Relaxed structures from a DFT study of gaseous GeHI; name: iodogermylene

They can include metastable forms and fragments. An ion may have rearranged or come apart. Learned potentials proposed many of the starting structures.

The neutral form of GeHI (1 Ge, 1 H and 1 I atoms, singlet), relaxed in ωB97X-D3(BJ):
3
pbc="F F F"
Ge 0.049 0.86 0.438
H -1.216 -0.073 0.657
I 1.167 -0.787 -1.095

The cation of GeHI (1 Ge, 1 H and 1 I atoms, charge +1, doublet), relaxed in ωB97X-D3(BJ):
3
pbc="F F F"
Ge -0.085 0.605 0.395
H -1.4 -0.187 0.675
I 1.486 -0.418 -1.07

The anion of GeHI (1 Ge, 1 H and 1 I atoms, charge -1, doublet), relaxed in ωB97X-D3(BJ):
3
pbc="F F F"
Ge 0.178 0.921 0.427
H -1.199 0.153 0.74
I 1.021 -1.073 -1.167
